Relaxed structures from a DFT study of an O vacancy near the interface of SiO2 on the polar faces of 4H-SiC

They can include metastable forms and reference structures, such as a clean host or a free molecule. Learned potentials proposed many of the starting structures, and made any amorphous part.

A reaction's end (C91H10O63Si120), relaxed in r2SCAN:
284
Lattice="11.0972 0 0 -0.4268 11.089 0 -0.8096 0.6209 25.9901" pbc="T T T"
C 4.073 4.659 0.498
C 4.943 1.657 0.633
C 3.175 7.642 0.612
C 7.974 1.061 0.726
C 0.984 5.321 0.726
C 6.168 6.884 0.693
C 8.283 9.051 0.684
C 10.864 0.125 0.761
C 1.897 2.399 0.752
C 10.026 3.07 0.785
C 7.044 3.908 0.772
C 9.193 6.087 0.808
C 0.191 8.305 0.797
C 5.317 9.835 0.768
C 2.329 10.577 0.751
Si 3.636 2.918 1.224
Si 2.764 5.872 1.166
Si 6.607 2.193 1.338
Si 5.749 5.149 1.287
Si 7.863 7.343 1.34
Si 4.885 8.104 1.319
Si 1.904 8.834 1.333
Si 7.044 10.341 1.262
Si 4.046 11.062 1.349
Si 1.471 0.677 1.373
Si 0.617 3.596 1.378
Si 8.748 4.335 1.384
Si -0.216 6.602 1.432
Si 9.991 9.515 1.369
Si 9.645 1.38 1.488
C 2.76 5.857 3.122
C 6.603 2.163 3.227
C 3.629 2.912 3.155
C 5.737 5.125 3.189
C 7.884 7.334 3.226
C 4.885 8.086 3.207
C 1.913 8.817 3.224
C 7.042 10.325 3.184
C 4.045 11.049 3.231
C 1.478 0.681 3.254
C 9.611 1.4 3.324
C 0.629 3.622 3.258
C 8.744 4.37 3.257
C -0.213 6.584 3.285
C 10.007 9.532 3.252
Si 3.194 1.191 3.849
Si 5.318 3.399 3.835
Si 2.35 4.138 3.816
Si 7.446 5.607 3.848
Si 4.457 6.354 3.817
Si 1.505 7.084 3.846
Si 6.599 8.583 3.829
Si 6.179 0.441 3.854
Si 0.219 1.907 3.915
Si 8.307 2.644 3.883
Si 10.454 4.855 3.887
Si 9.589 7.816 3.883
Si 3.614 9.319 3.857
Si 0.627 10.037 3.873
Si 8.734 10.762 3.892
C 6.176 0.424 5.749
C 5.32 3.388 5.739
C 2.351 4.132 5.731
C 7.448 5.604 5.741
C 4.461 6.351 5.724
C 1.5 7.081 5.745
C 6.596 8.573 5.731
C 3.192 1.18 5.755
C 0.208 1.904 5.791
C 8.303 2.639 5.766
C 10.45 4.856 5.767
C 9.591 7.814 5.767
C 3.614 9.311 5.755
C 0.628 10.036 5.77
C 8.73 10.762 5.775
Si 1.489 0.674 6.4
Si 9.585 1.402 6.383
Si 6.592 2.144 6.375
Si 3.62 2.899 6.384
Si 0.647 3.635 6.379
Si 8.733 4.368 6.369
Si 5.736 5.118 6.358
Si 2.77 5.851 6.38
Si -0.21 6.585 6.37
Si 7.87 7.334 6.36
Si 4.89 8.074 6.369
Si 1.915 8.805 6.388
Si 10.017 9.538 6.396
Si 7.021 10.284 6.393
Si 4.044 11.033 6.388
C 8.734 4.361 8.247
C 5.731 5.116 8.245
C -0.208 6.586 8.247
C 7.865 7.336 8.238
C 1.486 0.673 8.292
C 9.582 1.395 8.257
C 6.585 2.131 8.26
C 3.62 2.888 8.287
C 0.65 3.632 8.258
C 2.765 5.845 8.281
C 4.891 8.068 8.268
C 1.913 8.8 8.281
C 10.017 9.539 8.282
C 7.018 10.283 8.287
C 4.04 11.023 8.287
Si 10.043 3.111 8.85
Si 6.995 3.862 8.84
Si 9.165 6.117 8.828
Si 7.879 0.921 8.916
Si 4.887 1.651 8.944
Si 1.915 2.403 8.926
Si 4.038 4.611 8.922
Si 1.058 5.35 8.912
Si 6.167 6.834 8.893
Si 3.193 7.568 8.922
Si 0.204 8.304 8.903
Si 8.301 9.049 8.904
Si 5.312 9.786 8.927
Si 2.338 10.525 8.921
Si -0.658 11.269 8.909
C 10.052 3.096 10.711
C 6.984 3.849 10.693
C 9.161 6.119 10.677
C 7.88 0.923 10.828
C 1.911 2.407 10.833
C 4.04 4.606 10.833
C 1.054 5.342 10.823
C 6.166 6.829 10.794
C 3.195 7.564 10.833
C 0.199 8.295 10.795
C 8.299 9.044 10.8
C 5.311 9.779 10.835
C 2.332 10.521 10.813
C -0.663 11.274 10.802
C 4.883 1.642 10.878
Si 8.732 4.354 11.107
Si 1.477 0.673 11.418
Si 5.771 5.091 11.404
Si -0.258 6.559 11.398
Si 7.882 7.299 11.397
Si 1.901 8.796 11.434
Si 10.018 9.541 11.4
Si 7.023 10.278 11.444
Si 9.59 1.427 11.453
Si 6.607 2.163 11.458
Si 3.605 2.893 11.508
Si 0.605 3.62 11.456
Si 2.766 5.838 11.47
Si 4.902 8.056 11.481
Si 4.025 10.987 11.502
C 8.735 4.335 12.832
C 1.482 0.669 13.277
C 5.814 5.075 13.288
C -0.293 6.527 13.294
C 7.898 7.269 13.297
C 1.877 8.786 13.312
C 10.018 9.553 13.27
C 7.023 10.276 13.332
C 9.588 1.451 13.431
C 6.618 2.174 13.392
C 0.564 3.62 13.405
C 2.781 5.845 13.383
C 4.918 8.043 13.431
C 4.022 10.956 13.443
C 3.586 2.904 13.468
Si 7.634 5.434 13.811
Si 8.355 2.874 13.886
Si 10.195 4.788 13.853
Si 1.408 7.06 13.901
Si 9.595 7.809 13.855
Si 0.617 10.039 13.897
Si 8.733 10.777 13.921
Si 6.176 0.424 13.977
Si 3.168 1.133 13.984
Si 0.231 1.87 13.994
Si 5.345 3.408 13.984
Si 2.248 4.168 14.046
Si 4.553 6.287 13.957
Si 6.661 8.525 13.975
Si 3.546 9.172 14.092
C 8.724 4.408 15.157
H 1.204 7.133 15.335
O 9.536 7.943 15.489
O 0.664 10.21 15.545
O 6.139 0.482 15.595
O 2.966 1.003 15.621
O 5.489 3.632 15.614
O 4.783 6.157 15.591
O 6.986 8.587 15.613
O 8.749 10.528 15.555
O 0.446 1.67 15.656
O 1.999 4.368 15.669
O 3.304 8.785 15.704
Si 8.495 9.017 16.13
Si 1.524 0.542 16.237
H 8.716 4.466 16.242
Si 5.164 4.905 16.567
H 10.32 1.984 16.973
Si 2.335 5.034 17.114
O 2.184 6.638 17.066
Si 2.918 8.087 17.151
Si 5.577 11.494 17.19
H 7.855 11.482 17.286
O 3.852 4.588 17.458
O 9.717 1.646 17.649
H 7.39 2.755 17.578
O 5.051 1.631 17.688
O 6.277 5.214 17.697
O 8.766 9.045 17.692
O 4.942 10.094 17.682
O 7.058 11.378 17.827
O 1.205 11.495 17.841
O 4.248 7.728 18.016
O 1.961 9.04 18.055
O 1.473 4.431 18.338
Si 8.595 2.561 18.376
O 9.18 4.083 18.526
Si 5.228 8.831 18.663
O 8.986 6.725 18.888
O 6.673 8.138 18.855
Si 1.427 10.29 18.942
Si 8.286 8.182 18.962
Si 4.613 2.2 19.149
Si 5.957 5 19.314
O 3.04 2.562 19.367
O 5.486 3.477 19.561
Si 8.866 5.267 19.575
O -0.005 10.046 19.647
Si 1.906 3.666 19.712
O 8.256 1.889 19.815
H 4.969 5.939 19.828
O 5.037 0.993 20.126
O 7.348 5.168 20.126
O 4.773 9.333 20.126
O 2.484 10.605 20.155
O 0.54 3.015 20.312
O 8.78 8.91 20.303
Si 4.044 10.672 20.661
O 9.909 5.043 20.784
Si 9.996 9.844 20.823
O 2.446 4.711 20.869
Si 8.683 1.395 21.284
O 9.295 11.226 21.292
Si -0.47 3.717 21.397
O 1.067 6.79 21.741
O 9.523 2.658 21.873
O -0.351 9.071 22.041
O 7.338 1.054 22.156
Si 1.7 5.352 22.173
O 4.517 10.737 22.212
O 0.496 4.311 22.577
Si 0.166 7.71 22.73
Si 5.638 11.596 23.032
O 9.969 6.834 23.199
O 2.601 5.649 23.485
O 5.235 1.628 23.822
O 1.117 8.013 24.016
O 8.858 4.49 24.107
O 4.058 3.734 24.199
O 9.803 2.058 24.343
O 5.126 6.003 24.322
O 3.939 8.181 24.26
O 6.679 8.286 24.27
O 2.432 10.149 24.338
O 8.729 10.4 24.323
O 6.196 10.707 24.251
O 0.019 11.241 24.329
O 2.627 1.604 24.358
Si 9.61 5.912 24.469
Si 3.7 5.224 24.6
Si 4.075 2.24 24.737
Si 2.445 8.585 24.749
Si 5.335 7.536 24.815
Si 7.324 9.711 24.816
Si 1.518 11.337 24.899
Si 9.656 11.642 24.887
Si 8.821 3.148 25.047
O 7.465 2.166 25.318
O -0.072 5.708 25.282
O 8.559 6.792 25.35
H 1.003 3.031 25.647
H 6.269 4.518 25.667
H -0.639 8.875 25.692
H 4.477 10.469 25.665

A reaction's end (C91H10O63Si120), relaxed in HSE06:
284
Lattice="11.0972 0 0 -0.4268 11.089 0 -0.8096 0.6209 25.9901" pbc="T T T"
C 4.04 4.621 0.511
C 3.152 7.62 0.637
C 7.953 1.043 0.745
C 4.926 1.624 0.661
C 0.959 5.294 0.731
C 6.128 6.85 0.734
C 8.262 9.03 0.709
C 10.839 0.112 0.777
C 1.876 2.375 0.775
C 10.003 3.048 0.8
C 7.019 3.887 0.791
C 9.174 6.065 0.811
C 0.171 8.288 0.816
C 5.293 9.81 0.797
C 2.307 10.558 0.773
Si 3.617 2.888 1.245
Si 2.74 5.846 1.181
Si 5.717 5.118 1.309
Si 4.859 8.082 1.349
Si 7.025 10.322 1.28
Si 1.448 0.657 1.393
Si 6.587 2.171 1.364
Si 0.596 3.575 1.397
Si 8.727 4.317 1.398
Si -0.237 6.582 1.444
Si 7.84 7.319 1.351
Si 1.883 8.817 1.355
Si 9.967 9.498 1.385
Si 4.025 11.038 1.375
Si 9.623 1.362 1.51
C 2.746 5.842 3.132
C 6.589 2.151 3.248
C 3.616 2.896 3.172
C 5.719 5.107 3.208
C 7.87 7.319 3.237
C 4.869 8.073 3.23
C 1.9 8.806 3.242
C 7.029 10.313 3.2
C 1.463 0.667 3.272
C 9.597 1.388 3.344
C 0.614 3.608 3.273
C 8.73 4.358 3.27
C -0.225 6.572 3.297
C 9.994 9.522 3.267
C 4.029 11.036 3.253
Si 2.338 4.126 3.827
Si 4.443 6.342 3.831
Si 6.588 8.573 3.839
Si 6.167 0.429 3.869
Si 3.18 1.179 3.865
Si 0.207 1.896 3.929
Si 8.294 2.634 3.897
Si 5.304 3.385 3.852
Si 10.441 4.845 3.897
Si 7.432 5.596 3.857
Si 1.494 7.073 3.857
Si 9.576 7.805 3.891
Si 3.601 9.309 3.875
Si 0.613 10.026 3.887
Si 8.721 10.751 3.905
C 2.346 4.13 5.738
C 7.442 5.601 5.749
C 4.454 6.349 5.733
C 6.591 8.571 5.738
C 6.171 0.422 5.76
C 3.185 1.178 5.766
C 0.203 1.901 5.802
C 8.298 2.637 5.776
C 5.313 3.385 5.751
C 10.444 4.854 5.774
C 1.496 7.079 5.751
C 9.586 7.812 5.773
C 3.608 9.31 5.767
C 0.622 10.034 5.781
C 8.724 10.759 5.785
Si 1.485 0.673 6.409
Si 9.58 1.4 6.388
Si 6.587 2.143 6.382
Si 3.615 2.898 6.391
Si 0.643 3.634 6.382
Si 8.729 4.367 6.373
Si 5.731 5.117 6.362
Si 2.765 5.85 6.385
Si -0.213 6.585 6.371
Si 7.866 7.334 6.363
Si 4.887 8.074 6.374
Si 1.91 8.805 6.394
Si 10.012 9.537 6.402
Si 7.016 10.283 6.4
Si 4.039 11.033 6.396
C 8.738 4.369 8.25
C 5.732 5.124 8.244
C -0.203 6.594 8.245
C 7.868 7.345 8.238
C 1.489 0.68 8.299
C 9.584 1.401 8.26
C 6.587 2.138 8.264
C 3.621 2.896 8.29
C 0.653 3.639 8.259
C 2.767 5.853 8.281
C 4.894 8.078 8.269
C 1.916 8.811 8.285
C 10.018 9.546 8.285
C 7.02 10.291 8.291
C 4.043 11.033 8.293
Si 10.048 3.117 8.847
Si 6.999 3.871 8.834
Si 9.171 6.129 8.821
Si 7.882 0.93 8.918
Si 4.89 1.664 8.946
Si 1.919 2.413 8.928
Si 4.042 4.62 8.919
Si 1.061 5.358 8.909
Si 6.172 6.845 8.888
Si 3.197 7.578 8.917
Si 0.207 8.313 8.901
Si 8.304 9.059 8.905
Si 5.316 9.798 8.929
Si 2.345 10.537 8.926
Si -0.654 11.278 8.91
C 10.064 3.108 10.706
C 6.996 3.867 10.682
C 9.176 6.139 10.668
C 7.89 0.939 10.826
C 1.922 2.426 10.832
C 4.051 4.625 10.824
C 1.064 5.357 10.815
C 6.177 6.848 10.783
C 3.206 7.584 10.821
C 0.209 8.312 10.789
C 8.307 9.064 10.799
C 5.322 9.803 10.836
C 2.351 10.544 10.819
C -0.652 11.29 10.8
C 4.893 1.668 10.876
Si 8.745 4.372 11.085
Si 1.489 0.693 11.413
Si 6.62 2.186 11.447
Si 5.784 5.111 11.386
Si 2.776 5.86 11.449
Si -0.242 6.577 11.39
Si 7.895 7.316 11.382
Si 1.913 8.817 11.419
Si 10.029 9.558 11.391
Si 7.033 10.3 11.447
Si 9.6 1.44 11.45
Si 3.614 2.919 11.507
Si 0.615 3.637 11.452
Si 4.914 8.077 11.464
Si 4.048 11.022 11.509
C 8.758 4.362 12.808
C 1.498 0.698 13.271
C 5.833 5.106 13.265
C -0.264 6.548 13.288
C 7.918 7.288 13.274
C 1.9 8.818 13.291
C 10.038 9.573 13.258
C 7.04 10.302 13.337
C 9.597 1.467 13.424
C 6.641 2.212 13.368
C 0.576 3.642 13.4
C 2.798 5.878 13.35
C 4.936 8.074 13.403
C 3.599 2.945 13.474
C 4.062 11.014 13.463
Si 10.213 4.811 13.836
Si 7.655 5.457 13.785
Si 9.616 7.828 13.83
Si 8.375 2.903 13.858
Si 4.566 6.318 13.915
Si 1.439 7.092 13.889
Si 0.637 10.065 13.881
Si 8.753 10.785 13.926
Si 6.232 0.482 14.014
Si 3.177 1.173 13.988
Si 0.237 1.892 13.987
Si 5.371 3.442 13.961
Si 2.255 4.218 14.033
Si 6.682 8.544 13.954
Si 3.577 9.236 14.037
C 8.74 4.425 15.124
H 1.278 7.162 15.336
O 4.783 6.178 15.545
O 9.562 7.941 15.46
O 0.678 10.233 15.524
O 6.339 0.642 15.635
O 2.941 1.063 15.616
O 0.409 1.676 15.649
O 5.557 3.666 15.592
O 1.97 4.516 15.641
O 7.011 8.568 15.585
O 3.336 8.949 15.646
O 8.769 10.508 15.554
Si 8.512 8.998 16.11
Si 1.509 0.568 16.221
H 8.726 4.464 16.209
Si 5.169 4.935 16.518
H 10.145 1.726 16.95
Si 2.382 5.149 17.081
O 2.447 6.763 17.096
Si 3.093 8.255 17.102
Si 6.421 0.873 17.242
O 3.855 4.563 17.377
O 5.03 1.603 17.715
O 6.209 5.315 17.686
O 8.772 8.905 17.677
O 9.695 1.437 17.752
O 4.561 8.194 17.759
O 1.177 11.501 17.821
O 6.077 10.437 17.853
O 2.109 9.121 18.048
Si 8.287 2.002 18.284
O 1.486 4.593 18.305
O 8.417 3.648 18.429
O 8.868 6.378 18.597
Si 5.584 9.096 18.609
Si 8.388 7.906 18.876
Si 1.465 10.32 18.92
O 6.784 8.091 19.037
Si 4.554 2.256 19.121
O 2.977 2.583 19.188
Si 5.809 5.094 19.281
Si 8.584 4.966 19.378
O 5.391 3.558 19.503
Si 1.871 3.674 19.599
O 0.058 9.965 19.616
H 4.782 6.022 19.747
O 8.063 1.348 19.756
O 4.806 9.55 19.942
O 0.531 2.927 20.108
O 7.178 5.261 20.132
O 4.94 1.163 20.232
O 9.1 8.451 20.22
O 2.476 10.676 20.153
O 9.738 4.711 20.468
Si 4.031 10.778 20.639
O 2.413 4.597 20.845
Si 10.09 9.619 20.773
Si 8.626 1.078 21.241
Si -0.544 3.508 21.185
O 9.204 10.886 21.234
H 7.597 8.664 21.445
H 6.089 8.79 21.616
O 9.541 2.36 21.652
O 1.054 6.651 21.748
O 6.92 9.188 21.879
O -0.239 8.97 22.042
Si 1.62 5.18 22.141
O 7.339 0.968 22.232
O 4.497 10.685 22.185
O 0.349 4.172 22.387
Si 0.206 7.598 22.75
Si 5.622 11.494 23.055
O 9.982 6.76 23.212
O 2.487 5.395 23.495
O 5.204 1.525 23.84
O 1.161 7.894 24.027
O 8.821 4.455 24.127
O 9.739 2.028 24.328
O 4.149 3.682 24.253
O 5.021 5.996 24.32
O 3.928 8.202 24.291
O 2.352 10.114 24.347
O 6.131 10.62 24.304
O 2.614 1.585 24.389
O 6.667 8.197 24.391
O 8.694 10.375 24.357
O -0.017 11.252 24.353
Si 9.595 5.861 24.491
Si 3.648 5.142 24.609
Si 4.081 2.183 24.763
Si 2.428 8.564 24.778
Si 7.297 9.656 24.835
Si 5.284 7.501 24.867
Si 1.482 11.325 24.922
Si 9.612 11.627 24.903
Si 8.782 3.114 25.066
O -0.093 5.651 25.309
O 7.433 2.138 25.359
O 8.578 6.762 25.375
H 0.986 3.005 25.671
H 6.235 4.494 25.687
H -0.657 8.866 25.712
H 4.456 10.442 25.695

A reaction's end (C91H10O63Si120), relaxed in HSE06:
284
Lattice="11.0972 0 0 -0.4268 11.089 0 -0.8096 0.6209 25.9901" pbc="T T T"
C 4.073 4.661 0.512
C 3.174 7.645 0.629
C 7.979 1.071 0.74
C 4.948 1.659 0.651
C 0.983 5.323 0.737
C 6.166 6.888 0.713
C 8.282 9.059 0.702
C 10.867 0.131 0.784
C 1.9 2.402 0.772
C 10.028 3.074 0.809
C 7.045 3.913 0.791
C 9.195 6.091 0.815
C 0.192 8.31 0.816
C 5.32 9.84 0.784
C 2.332 10.582 0.772
Si 3.641 2.921 1.239
Si 2.764 5.874 1.181
Si 5.748 5.152 1.302
Si 4.884 8.108 1.335
Si 7.046 10.35 1.28
Si 1.473 0.682 1.394
Si 6.61 2.197 1.359
Si 0.621 3.6 1.398
Si 8.749 4.342 1.402
Si -0.215 6.605 1.449
Si 7.865 7.347 1.353
Si 1.905 8.839 1.351
Si 9.991 9.519 1.386
Si 4.048 11.066 1.366
Si 9.647 1.385 1.51
C 2.761 5.86 3.132
C 6.604 2.167 3.243
C 3.632 2.915 3.167
C 5.737 5.129 3.201
C 7.885 7.337 3.237
C 4.886 8.09 3.219
C 1.915 8.821 3.239
C 7.044 10.33 3.197
C 4.046 11.053 3.245
C 1.48 0.684 3.271
C 9.613 1.403 3.343
C 0.631 3.625 3.274
C 8.746 4.374 3.272
C -0.212 6.587 3.3
C 10.008 9.536 3.267
Si 5.32 3.403 3.847
Si 2.353 4.141 3.827
Si 4.458 6.358 3.827
Si 6.6 8.588 3.837
Si 6.181 0.445 3.866
Si 3.196 1.194 3.861
Si 0.222 1.91 3.928
Si 8.308 2.648 3.895
Si 10.455 4.859 3.898
Si 7.447 5.611 3.857
Si 1.507 7.087 3.856
Si 9.59 7.819 3.893
Si 3.616 9.323 3.868
Si 0.628 10.04 3.885
Si 8.735 10.765 3.905
C 5.321 3.391 5.746
C 2.353 4.135 5.737
C 7.449 5.607 5.747
C 4.462 6.354 5.73
C 6.597 8.576 5.736
C 6.178 0.427 5.756
C 3.193 1.183 5.762
C 0.21 1.906 5.8
C 8.304 2.641 5.774
C 10.451 4.859 5.775
C 1.502 7.083 5.75
C 9.592 7.817 5.774
C 3.615 9.315 5.762
C 0.63 10.039 5.778
C 8.731 10.764 5.783
Si 1.491 0.677 6.405
Si 9.586 1.404 6.386
Si 6.593 2.147 6.379
Si 3.622 2.902 6.389
Si 0.649 3.638 6.382
Si 8.734 4.37 6.373
Si 5.736 5.122 6.361
Si 2.772 5.853 6.384
Si -0.208 6.588 6.372
Si 7.87 7.337 6.362
Si 4.892 8.077 6.372
Si 1.916 8.807 6.391
Si 10.018 9.54 6.4
Si 7.022 10.287 6.397
Si 4.045 11.035 6.392
C 8.736 4.363 8.249
C 5.731 5.118 8.243
C -0.205 6.588 8.247
C 7.866 7.339 8.237
C 1.487 0.675 8.294
C 9.583 1.396 8.257
C 6.586 2.131 8.26
C 3.621 2.89 8.287
C 0.653 3.634 8.258
C 2.767 5.847 8.281
C 4.892 8.069 8.267
C 1.915 8.802 8.281
C 10.018 9.541 8.283
C 7.019 10.285 8.288
C 4.041 11.025 8.288
Si 10.046 3.111 8.845
Si 6.995 3.863 8.834
Si 9.167 6.12 8.821
Si 7.88 0.923 8.915
Si 4.888 1.653 8.943
Si 1.917 2.405 8.924
Si 4.04 4.612 8.92
Si 1.06 5.351 8.91
Si 6.168 6.836 8.89
Si 3.195 7.57 8.919
Si 0.205 8.306 8.901
Si 8.302 9.051 8.901
Si 5.313 9.788 8.924
Si 2.339 10.526 8.918
Si -0.657 11.271 8.907
C 10.056 3.095 10.703
C 6.983 3.848 10.683
C 9.163 6.121 10.667
C 7.882 0.924 10.823
C 1.913 2.408 10.827
C 4.042 4.606 10.826
C 1.057 5.343 10.816
C 6.167 6.83 10.786
C 3.196 7.565 10.826
C 0.2 8.296 10.79
C 8.3 9.045 10.794
C 5.312 9.781 10.828
C 2.333 10.521 10.806
C -0.663 11.275 10.797
C 4.884 1.643 10.873
Si 8.734 4.354 11.085
Si 1.478 0.674 11.406
Si 9.592 1.427 11.447
Si 6.608 2.165 11.45
Si 0.607 3.621 11.448
Si 5.773 5.092 11.391
Si -0.256 6.559 11.388
Si 7.885 7.298 11.384
Si 1.903 8.797 11.424
Si 10.018 9.541 11.39
Si 7.024 10.279 11.433
Si 3.606 2.895 11.501
Si 2.768 5.839 11.458
Si 4.902 8.057 11.47
Si 4.025 10.988 11.491
C 8.737 4.333 12.808
C 1.483 0.67 13.262
C 5.818 5.076 13.272
C -0.291 6.524 13.281
C 7.901 7.265 13.28
C 1.878 8.787 13.301
C 10.018 9.552 13.259
C 7.023 10.275 13.318
C 9.588 1.45 13.422
C 6.621 2.174 13.38
C 0.564 3.621 13.392
C 2.784 5.846 13.366
C 4.919 8.044 13.414
C 4.02 10.956 13.424
C 3.586 2.906 13.459
Si 10.195 4.786 13.831
Si 7.639 5.431 13.788
Si 9.597 7.806 13.837
Si 8.358 2.877 13.865
Si 4.557 6.287 13.937
Si 1.412 7.058 13.884
Si 0.618 10.041 13.882
Si 8.732 10.773 13.909
Si 6.173 0.423 13.957
Si 3.167 1.132 13.969
Si 0.234 1.871 13.981
Si 5.348 3.411 13.968
Si 2.248 4.172 14.033
Si 6.663 8.521 13.952
Si 3.548 9.175 14.077
C 8.726 4.406 15.124
H 1.214 7.126 15.321
O 9.538 7.935 15.471
O 0.659 10.216 15.526
O 8.736 10.511 15.543
O 6.117 0.473 15.573
O 2.967 0.994 15.601
O 0.462 1.678 15.634
O 5.495 3.64 15.595
O 4.79 6.159 15.567
O 6.988 8.569 15.585
O 1.995 4.389 15.653
O 3.313 8.802 15.692
Si 8.489 8.995 16.107
Si 1.524 0.543 16.216
H 8.719 4.46 16.209
Si 5.167 4.911 16.545
H 10.372 2.097 17.021
O 2.2 6.658 17.047
Si 2.342 5.053 17.095
Si 2.931 8.105 17.138
H 7.848 11.462 17.141
Si 6.022 0.434 17.169
O 3.854 4.598 17.428
O 9.738 1.689 17.619
H 7.382 2.826 17.598
O 5.047 1.628 17.682
O 6.272 5.223 17.678
O 8.727 9.023 17.673
O 5.047 10.101 17.683
O 7.531 0.448 17.753
O 1.202 11.491 17.82
O 4.258 7.76 18.006
O 1.974 9.053 18.044
O 1.489 4.462 18.329
Si 8.586 2.544 18.368
O 9.189 4.066 18.542
Si 5.249 8.837 18.673
O 8.994 6.71 18.886
O 6.676 8.122 18.894
Si 1.433 10.298 18.929
Si 8.29 8.161 18.959
Si 4.609 2.211 19.137
O 3.04 2.581 19.348
Si 5.956 5.006 19.293
O 5.483 3.486 19.539
Si 8.865 5.252 19.575
O 0.011 10.047 19.648
Si 1.915 3.689 19.7
O 8.271 1.874 19.816
H 4.963 5.942 19.806
O 5.028 1.01 20.119
O 7.34 5.173 20.109
O 4.771 9.352 20.12
O 2.489 10.619 20.14
O 0.55 3.039 20.291
O 8.804 8.899 20.283
Si 4.044 10.69 20.654
O 9.891 5.032 20.8
Si 10.009 9.832 20.818
O 2.457 4.721 20.863
Si 8.698 1.383 21.282
O 9.294 11.203 21.29
Si -0.461 3.713 21.388
O 1.075 6.782 21.756
O 9.557 2.632 21.87
O -0.345 9.052 22.036
O 7.349 1.056 22.157
Si 1.712 5.343 22.174
O 4.524 10.759 22.202
O 0.51 4.3 22.564
Si 0.174 7.702 22.741
Si 5.647 11.604 23.029
O 9.982 6.829 23.225
O 2.609 5.627 23.49
O 5.244 1.627 23.834
O 1.127 8.014 24.021
O 8.86 4.491 24.139
O 4.08 3.735 24.224
O 6.204 10.708 24.243
O 5.123 6.012 24.342
O 3.937 8.187 24.283
O 6.678 8.292 24.3
O 2.64 1.605 24.38
O 9.792 2.059 24.367
O 2.424 10.152 24.36
O 8.734 10.404 24.356
O 0.021 11.26 24.355
Si 9.613 5.912 24.494
Si 3.705 5.222 24.614
Si 4.088 2.239 24.753
Si 5.332 7.542 24.837
Si 2.444 8.59 24.766
Si 7.323 9.72 24.833
Si 1.52 11.345 24.922
Si 9.656 11.649 24.913
Si 8.82 3.149 25.076
O -0.076 5.711 25.313
O 7.467 2.172 25.356
O 8.566 6.79 25.374
H 1.006 3.03 25.668
H 6.269 4.522 25.687
H -0.637 8.882 25.713
H 4.482 10.474 25.681
